Relaxed structures from a DFT study of a free-standing (001) film of 6 cation layers cut from brookite (Pbca) TiO2; indexed on a 9.2 × 5.4 × 5.1 Å cell, with 3 H2O taken up on each face per 50 Å² cell

They can include metastable forms, forms that only their symmetry keeps from distorting, and reference structures, such as a clean host or a free molecule. Many lattices were held, and may come from another functional. Learned potentials proposed many of the starting structures, and made any amorphous part.

A film (12 H, 54 O and 24 Ti atoms), relaxed in r2SCAN+rVV10:
90
Lattice="5.4414 0 0 0 9.1668 0 0 0 31.1" pbc="T T F"
H 3.44 8.626 7.047
O 4.378 8.885 7.013
H 2.745 1.601 7.099
H 4.783 8.017 7.312
H 5.405 3.215 7.397
O 3.292 2.145 7.677
O 0.6 2.538 7.667
H 0.713 6.733 7.851
H 2.766 6.309 7.957
O 5.179 6.585 7.995
O 2.281 7.15 8.001
Ti 4.907 1.096 8.603
O 3.446 4.652 8.707
O 0.903 0.089 8.792
Ti 2.168 3.379 8.761
O 0.776 4.469 9.439
O 3.558 0.084 9.52
Ti 4.731 5.718 9.569
Ti 2.046 8.054 9.663
O 4.852 2.107 10.217
O 2.151 2.482 10.312
O 3.311 6.675 10.552
O 0.595 7.087 10.58
Ti 3.308 1.109 11.187
Ti 0.482 3.431 11.167
O 4.606 4.673 11.343
O 1.926 9.076 11.395
O 1.892 4.508 12.039
O 4.649 0.083 12.065
Ti 3.24 5.788 12.233
Ti 0.542 7.931 12.255
O 3.345 2.114 12.823
O 0.606 2.473 12.804
O 4.836 6.69 13.154
O 2.121 7.053 13.16
Ti 4.958 1.174 13.729
Ti 2.223 3.4 13.686
O 3.539 4.678 13.91
O 0.83 9.073 13.939
O 3.545 0.089 14.614
O 0.82 4.495 14.613
Ti 4.912 5.748 14.834
Ti 2.205 7.987 14.845
O 4.86 2.112 15.38
O 2.137 2.481 15.367
O 3.318 6.687 15.733
O 0.595 7.055 15.72
Ti 3.25 1.18 16.256
Ti 0.543 3.419 16.267
O 4.635 4.672 16.488
O 1.91 9.078 16.487
O 4.625 0.094 17.161
O 1.916 4.49 17.191
Ti 3.232 5.767 17.414
Ti 0.497 7.993 17.372
O 3.334 2.114 17.94
O 0.619 2.477 17.947
O 4.849 6.695 18.296
O 2.11 7.054 18.277
Ti 4.913 1.236 18.845
Ti 2.216 3.379 18.867
O 0.805 9.085 19.036
O 3.563 4.659 19.061
O 3.529 0.092 19.705
O 0.85 4.494 19.757
Ti 4.974 5.737 19.934
Ti 2.148 8.058 19.914
O 4.86 2.08 20.52
O 2.145 2.492 20.548
O 3.304 6.686 20.788
O 0.603 7.06 20.883
Ti 3.41 1.114 21.437
Ti 0.725 3.449 21.531
O 1.898 9.083 21.581
O 4.68 4.699 21.662
Ti 3.288 5.789 22.339
O 4.553 9.079 22.308
O 2.01 4.515 22.393
Ti 0.549 8.072 22.498
O 3.175 2.016 23.1
O 0.276 2.583 23.105
H 2.689 2.857 23.145
H 4.742 2.435 23.249
O 4.856 6.63 23.433
O 2.163 7.022 23.424
H 0.051 5.953 23.703
H 0.671 1.149 23.79
H 2.016 0.544 24.049
H 2.71 7.566 24.002
O 1.079 0.282 24.087

A film (12 H, 54 O and 24 Ti atoms), relaxed in r2SCAN+rVV10:
90
Lattice="5.4414 0 0 0 9.1668 0 0 0 31.8" pbc="T T F"
H 2.467 4.627 6.989
O 1.778 4.598 7.663
H 0.107 3.018 7.851
H 2.646 1.337 8.214
H 1.929 6.243 8.308
O 3.307 2.016 8.414
O 0.545 2.382 8.43
H 3.35 6.927 8.559
O 2.355 7.077 8.638
O 4.886 6.737 8.819
H 5.314 7.613 8.87
Ti 2.191 3.555 9.207
Ti 4.881 1.194 9.492
O 0.727 9.071 9.473
O 3.686 4.452 9.551
O 3.48 0.079 10.152
O 0.881 4.518 10.213
Ti 4.786 5.672 10.361
Ti 1.989 8.069 10.437
O 4.841 2.096 11.044
O 2.105 2.454 10.968
O 3.286 6.648 11.289
O 0.59 7.063 11.325
Ti 3.185 1.231 11.879
Ti 0.619 3.465 11.896
O 4.672 4.681 12.12
O 1.885 9.063 12.067
O 4.613 0.075 12.773
O 1.936 4.495 12.789
Ti 3.279 5.802 12.956
Ti 0.483 7.952 13.001
O 3.314 2.103 13.535
O 0.617 2.469 13.536
O 4.823 6.692 13.904
O 2.121 7.048 13.881
Ti 4.946 1.172 14.403
Ti 2.218 3.414 14.466
O 0.821 9.067 14.642
O 3.55 4.659 14.668
O 3.537 0.077 15.332
O 0.824 4.485 15.347
Ti 4.905 5.73 15.586
Ti 2.207 7.963 15.55
O 4.852 2.101 16.088
O 2.13 2.464 16.11
O 0.597 7.045 16.442
O 3.316 6.677 16.466
Ti 3.257 1.147 16.975
Ti 0.525 3.378 16.998
O 4.636 4.659 17.223
O 1.905 9.065 17.207
O 4.622 0.078 17.883
O 1.913 4.473 17.917
Ti 3.222 5.751 18.146
Ti 0.501 7.981 18.092
O 3.333 2.099 18.664
O 0.614 2.459 18.672
O 4.847 6.683 19.02
O 2.104 7.041 19.003
Ti 4.9 1.217 19.575
Ti 2.216 3.363 19.585
O 3.559 4.647 19.789
O 0.801 9.072 19.759
O 3.523 0.078 20.43
O 0.845 4.48 20.478
Ti 2.139 8.045 20.641
Ti 4.972 5.726 20.654
O 4.853 2.067 21.244
O 2.139 2.478 21.271
O 3.3 6.674 21.509
O 0.6 7.048 21.608
Ti 3.4 1.104 22.163
Ti 0.72 3.438 22.25
O 1.892 9.072 22.305
O 4.676 4.687 22.385
O 4.546 9.066 23.032
O 2.005 4.504 23.113
Ti 3.283 5.776 23.059
Ti 0.541 8.06 23.223
O 3.168 2.008 23.822
O 0.273 2.569 23.826
H 2.683 2.849 23.866
H 4.74 2.425 23.972
O 2.16 7.011 24.146
O 4.852 6.617 24.155
H 0.047 5.939 24.422
H 0.668 1.141 24.507
H 2.711 7.555 24.719
O 1.068 0.27 24.811
H 2.007 0.525 24.783

A film (12 H, 54 O and 24 Ti atoms), relaxed in r2SCAN+rVV10:
90
Lattice="5.4414 0 0 0 9.1668 0 0 0 31.3" pbc="T T F"
H 3.53 9.062 6.99
O 4.474 9.025 7.189
H 4.658 8.104 7.543
H 4.473 6.113 7.568
H 0.006 3.256 7.735
O 0.655 2.556 7.897
H 1.272 6.855 7.956
O 3.454 2.192 8.06
O 5.005 6.639 8.177
O 2.176 6.968 8.326
H 2.761 5.604 8.684
Ti 4.885 1.141 8.843
Ti 2.259 3.202 8.868
O 3.339 4.779 8.869
O 0.927 0.096 9.014
O 3.588 0.051 9.747
O 0.74 4.47 9.674
Ti 2.064 8.107 9.832
Ti 4.891 5.79 9.942
O 4.87 2.079 10.502
O 2.16 2.466 10.527
O 3.308 6.682 10.823
O 0.56 7.088 10.775
Ti 3.29 1.119 11.432
Ti 0.507 3.431 11.353
O 4.587 4.661 11.555
O 1.909 9.076 11.615
O 4.634 0.073 12.307
O 1.88 4.509 12.271
Ti 3.229 5.807 12.449
Ti 0.546 7.976 12.521
O 0.601 2.474 13.035
O 3.333 2.105 13.057
O 4.844 6.681 13.37
O 2.115 7.057 13.4
Ti 2.206 3.418 13.917
Ti 4.953 1.205 13.952
O 3.538 4.668 14.146
O 0.82 9.069 14.159
O 3.536 0.09 14.846
O 0.819 4.497 14.845
Ti 4.902 5.744 15.053
Ti 2.21 7.98 15.084
O 4.852 2.113 15.608
O 2.126 2.478 15.596
O 0.588 7.054 15.946
O 3.317 6.685 15.963
Ti 3.237 1.18 16.477
Ti 0.539 3.42 16.502
O 4.631 4.67 16.717
O 1.899 9.077 16.715
O 4.615 0.091 17.388
O 1.911 4.486 17.419
Ti 3.229 5.761 17.647
Ti 0.485 7.988 17.595
O 3.329 2.111 18.168
O 0.614 2.473 18.175
O 4.841 6.69 18.525
O 2.104 7.049 18.501
Ti 4.904 1.229 19.07
Ti 2.211 3.371 19.095
O 3.557 4.655 19.289
O 0.797 9.079 19.262
O 3.521 0.087 19.93
O 0.843 4.489 19.984
Ti 2.14 8.053 20.137
Ti 4.969 5.732 20.162
O 4.852 2.075 20.745
O 2.136 2.486 20.774
O 3.296 6.68 21.013
O 0.597 7.055 21.108
Ti 3.402 1.108 21.663
Ti 0.715 3.443 21.756
O 1.89 9.077 21.806
O 4.671 4.692 21.887
O 4.544 9.072 22.534
O 2.001 4.509 22.619
Ti 3.278 5.783 22.564
Ti 0.541 8.067 22.722
O 3.166 2.014 23.322
O 0.267 2.575 23.329
H 2.682 2.856 23.364
H 4.733 2.429 23.474
O 2.156 7.018 23.647
O 4.848 6.623 23.654
H 0.043 5.945 23.924
H 0.664 1.146 24.01
H 2.705 7.563 24.221
O 1.069 0.277 24.31
H 2.007 0.536 24.278

A film (12 H, 54 O and 24 Ti atoms), relaxed in r2SCAN+rVV10:
90
Lattice="5.4414 0 0 0 9.1668 0 0 0 32.3" pbc="T T F"
H 3.858 9.144 6.981
O 4.631 9.058 7.546
H 2.576 1.419 7.999
H 5.341 3.252 8.112
H 4.777 7.548 8.184
O 3.202 2.087 8.31
O 0.556 2.564 8.294
H 1.172 6.803 8.432
O 5.028 6.695 8.643
O 2.147 6.978 8.603
H 2.599 6.109 8.686
Ti 4.948 0.995 9.054
O 3.437 4.635 9.301
O 0.978 0.083 9.405
Ti 2.17 3.369 9.363
O 0.758 4.497 10.028
O 3.609 0.047 10.101
Ti 4.76 5.74 10.178
Ti 2.105 8.117 10.375
O 4.831 2.114 10.825
O 2.129 2.488 10.93
O 3.301 6.673 11.144
O 0.589 7.087 11.206
Ti 3.386 1.176 11.759
Ti 0.446 3.4 11.752
O 4.59 4.677 11.943
O 1.949 9.082 11.981
O 1.88 4.511 12.642
O 4.656 0.089 12.67
Ti 3.226 5.764 12.832
Ti 0.537 7.92 12.866
O 3.339 2.114 13.412
O 0.592 2.478 13.405
O 4.83 6.698 13.761
O 2.118 7.06 13.761
Ti 4.953 1.17 14.332
Ti 2.209 3.41 14.283
O 3.53 4.679 14.508
O 0.835 9.083 14.545
O 3.548 0.091 15.22
O 0.808 4.497 15.205
Ti 4.92 5.77 15.436
Ti 2.196 8 15.443
O 4.848 2.113 15.982
O 2.127 2.478 15.964
O 3.317 6.694 16.315
O 0.598 7.059 16.338
Ti 3.247 1.189 16.862
Ti 0.529 3.418 16.858
O 4.619 4.676 17.081
O 1.917 9.082 17.093
O 4.636 0.098 17.791
O 1.891 4.502 17.754
Ti 3.214 5.755 17.969
Ti 0.516 7.996 18.014
O 3.335 2.114 18.54
O 0.608 2.476 18.536
O 4.827 6.702 18.89
O 2.133 7.065 18.892
Ti 2.188 3.337 19.433
Ti 4.941 1.18 19.468
O 3.51 4.674 19.63
O 0.845 9.096 19.658
O 0.775 4.5 20.317
O 3.575 0.096 20.356
Ti 4.783 5.762 20.54
Ti 2.279 7.983 20.548
O 2.137 2.508 21.095
O 4.865 2.094 21.155
O 0.597 7.073 21.372
O 3.335 6.698 21.472
Ti 0.619 3.536 21.925
Ti 3.405 1.161 22.12
O 4.559 4.635 22.2
O 1.967 9.084 22.272
O 1.749 4.669 22.892
Ti 0.554 7.958 22.937
O 4.729 0.056 22.999
Ti 3.218 5.583 23.246
H 0.124 1.53 23.614
O 3.138 2.115 23.656
O 0.578 2.398 23.697
H 1.552 2.223 23.867
O 4.964 6.676 23.99
O 2.168 7.151 24.006
H 3.389 2.968 24.115
H 2.824 7.839 24.188
H 0.148 6.007 24.299
O 3.534 4.478 24.754
H 4.306 4.566 25.319

A film (12 H, 54 O and 24 Ti atoms), relaxed in r2SCAN+rVV10:
90
Lattice="5.4414 0 0 0 9.1668 0 0 0 32.4" pbc="T T F"
H 2.492 4.676 6.976
O 1.789 4.615 7.631
H 0.119 3.064 7.837
H 2.637 1.381 8.181
H 1.945 6.21 8.334
O 3.306 2.051 8.383
O 0.551 2.42 8.412
H 3.846 6.956 8.565
O 4.827 6.802 8.739
O 2.275 7.047 8.75
H 5.266 7.677 8.842
Ti 2.216 3.59 9.183
O 0.682 9.094 9.438
Ti 4.881 1.232 9.462
O 3.703 4.502 9.513
O 3.457 0.101 10.117
O 0.892 4.538 10.192
Ti 2.017 8.027 10.288
Ti 4.806 5.63 10.468
O 2.109 2.471 10.941
O 4.844 2.105 11.028
O 3.312 6.663 11.312
O 0.586 7.066 11.264
Ti 3.169 1.184 11.857
Ti 0.66 3.414 11.875
O 4.672 4.67 12.088
O 1.871 9.073 12.052
O 4.601 0.073 12.742
O 1.937 4.496 12.774
Ti 0.507 7.98 12.931
Ti 3.257 5.835 12.973
O 3.31 2.102 13.513
O 0.616 2.467 13.512
O 4.837 6.696 13.871
O 2.107 7.057 13.865
Ti 4.925 1.171 14.384
Ti 2.236 3.417 14.442
O 0.809 9.074 14.616
O 3.554 4.668 14.651
O 3.535 0.084 15.317
O 0.821 4.491 15.316
Ti 4.929 5.765 15.547
Ti 2.183 7.996 15.543
O 4.845 2.105 16.063
O 2.129 2.469 16.091
O 3.315 6.694 16.418
O 0.599 7.058 16.446
Ti 3.261 1.167 16.965
Ti 0.516 3.395 16.964
O 4.624 4.673 17.193
O 1.91 9.079 17.192
O 4.635 0.091 17.896
O 1.892 4.494 17.858
Ti 3.21 5.749 18.068
Ti 0.518 7.99 18.125
O 3.337 2.107 18.645
O 0.605 2.469 18.641
O 4.826 6.699 18.994
O 2.133 7.062 18.997
Ti 2.192 3.332 19.531
Ti 4.937 1.176 19.579
O 3.509 4.67 19.735
O 0.845 9.092 19.763
O 0.775 4.496 20.42
O 3.574 0.091 20.462
Ti 4.783 5.755 20.642
Ti 2.278 7.976 20.654
O 2.137 2.503 21.198
O 4.864 2.09 21.259
O 0.596 7.07 21.477
O 3.334 6.694 21.576
Ti 0.622 3.532 22.027
Ti 3.401 1.158 22.226
O 4.558 4.63 22.303
O 1.965 9.081 22.377
O 1.749 4.665 22.996
Ti 0.552 7.955 23.042
O 4.727 0.052 23.104
Ti 3.219 5.578 23.349
H 0.121 1.527 23.718
O 3.134 2.111 23.762
O 0.574 2.395 23.8
H 1.548 2.219 23.974
O 4.963 6.67 24.093
O 2.167 7.147 24.108
H 3.387 2.964 24.221
H 2.823 7.835 24.291
H 0.149 6 24.398
O 3.534 4.474 24.857
H 4.304 4.562 25.424

A film (12 H, 54 O and 24 Ti atoms), relaxed in r2SCAN+rVV10:
90
Lattice="5.4414 0 0 0 9.1668 0 0 0 32.6" pbc="T T F"
H 5.208 9.071 7.023
O 4.506 9.132 7.68
H 2.841 1.521 7.881
H 5.357 3.198 8.219
O 0.585 2.529 8.423
H 4.662 7.537 8.382
O 3.271 2.163 8.458
H 1.12 6.793 8.617
O 4.992 6.702 8.8
O 2.102 6.945 8.789
H 2.538 6.068 8.894
Ti 4.936 0.993 9.23
Ti 2.156 3.347 9.509
O 3.397 4.654 9.488
O 0.983 0.082 9.558
O 3.612 0.044 10.238
O 0.732 4.478 10.164
Ti 4.732 5.72 10.336
Ti 2.085 8.119 10.514
O 4.828 2.112 10.985
O 2.122 2.477 11.076
O 3.306 6.682 11.312
O 0.591 7.084 11.359
Ti 3.383 1.171 11.919
Ti 0.447 3.402 11.907
O 4.589 4.676 12.102
O 1.95 9.079 12.134
O 4.656 0.086 12.82
O 1.88 4.508 12.788
Ti 3.223 5.772 12.986
Ti 0.539 7.916 13.014
O 3.335 2.112 13.561
O 0.589 2.476 13.557
O 4.827 6.698 13.914
O 2.112 7.056 13.917
Ti 2.206 3.412 14.434
Ti 4.953 1.166 14.484
O 3.527 4.677 14.663
O 0.833 9.082 14.698
O 3.545 0.09 15.369
O 0.806 4.496 15.354
Ti 4.916 5.77 15.587
Ti 2.193 8 15.598
O 4.846 2.112 16.131
O 2.125 2.476 16.113
O 3.315 6.692 16.467
O 0.596 7.056 16.491
Ti 3.246 1.189 17.013
Ti 0.527 3.418 17.006
O 4.617 4.674 17.233
O 1.915 9.079 17.246
O 4.635 0.094 17.938
O 1.888 4.5 17.903
Ti 3.21 5.751 18.119
Ti 0.513 7.996 18.165
O 3.333 2.112 18.689
O 0.608 2.471 18.682
O 4.826 6.698 19.043
O 2.132 7.062 19.041
Ti 4.939 1.185 19.616
Ti 2.181 3.331 19.587
O 3.506 4.669 19.781
O 0.841 9.091 19.813
O 3.572 0.093 20.5
O 0.77 4.495 20.467
Ti 4.782 5.753 20.682
Ti 2.274 7.983 20.695
O 2.13 2.502 21.243
O 4.856 2.099 21.289
O 0.599 7.06 21.526
O 3.333 6.694 21.614
Ti 0.633 3.535 22.088
Ti 3.429 1.137 22.263
O 4.551 4.627 22.364
O 1.988 9.062 22.437
O 1.739 4.664 23.042
O 4.764 0.072 23.115
Ti 0.564 7.933 23.092
Ti 3.225 5.577 23.372
H 0.181 1.486 23.71
O 3.17 2.118 23.801
O 0.619 2.362 23.813
H 1.601 2.209 23.984
O 4.891 6.747 24.142
H 3.499 2.954 24.217
O 2.134 7.114 24.178
H 2.804 7.782 24.384
H 5.322 6.105 24.719
O 3.654 4.549 24.921
H 2.952 4.485 25.577
